Relaxed structures: Sr4SiIBr3

One point defect at a time was put into Sr4SiIBr3: Br-on-Si antisite; Sr vacancy; Br vacancy. The perfect cell has 36 atoms. Its lattice was held, and the atoms relaxed.

A neutral Br-on-Si antisite in Sr4SiIBr3 (P-43m), 36-atom cell, spin-polarized, relaxed in LDA (VASP):
{"group": "R3", "cell": {"a": 20.137, "c": 12.331}, "sites": [["Br", "3a", 0, 0, 0.028], ["Br", "9b", 0.0075, 0.2373, 0.0131], ["Br", "9b", 0.0076, 0.7704, 0.0133], ["Br", "9b", 0.092, 0.1842, 0.6307], ["Br", "9b", 0.1662, 0.0831, 0.3322], ["I", "3a", 0, 0, 0.5218], ["I", "9b", 0.0029, 0.5014, 0.4957], ["Si", "9b", 0.0034, 0.5018, 0.9985], ["Sr", "3a", 0, 0, 0.2736], ["Sr", "9b", 0.0023, 0.7451, 0.2646], ["Sr", "9b", 0.0025, 0.2572, 0.2644], ["Sr", "9b", 0.0761, 0.1524, 0.8766], ["Sr", "9b", 0.1754, 0.0878, 0.5949], ["Sr", "9b", 0.178, 0.822, 0.5693]]}

A neutral Sr vacancy in Sr4SiIBr3 (P-43m), 36-atom cell, relaxed in LDA (VASP):
{"group": "R3m", "cell": {"a": 20.137, "c": 12.331}, "sites": [["Br", "9b", 0.0975, 0.1949, 0.6228], ["Br", "9b", 0.208, 0.104, 0.3952], ["Br", "18c", 0.0151, 0.2463, 0.0161], ["I", "3a", 0, 0, 0.4474], ["I", "9b", 0.1729, 0.3458, 0.8259], ["Si", "3a", 0, 0, 0.7995], ["Si", "9b", 0.1747, 0.3494, 0.3359], ["Sr", "9b", 0.0834, 0.1669, 0.873], ["Sr", "9b", 0.1412, 0.0706, 0.62], ["Sr", "9b", 0.1823, 0.3645, 0.5732], ["Sr", "18c", 0.0044, 0.2517, 0.2797]]}

A neutral Br vacancy in Sr4SiIBr3 (P-43m), 36-atom cell, spin-polarized, relaxed in LDA (VASP):
{"group": "I-42m", "cell": {"a": 14.239, "c": 14.239}, "sites": [["Br", "2b", 0, 0, 0.5], ["Br", "4c", 0, 0.5, 0], ["Br", "16j", 0.0007, 0.2494, 0.7569], ["I", "4d", 0, 0.5, 0.25], ["I", "4e", 0, 0, 0.1665], ["Si", "8i", 0.2273, 0.2273, 0.5002], ["Sr", "8i", 0.1168, 0.1168, 0.363], ["Sr", "8i", 0.1586, 0.1586, 0.8699], ["Sr", "16j", 0.125, 0.3643, 0.6187]]}
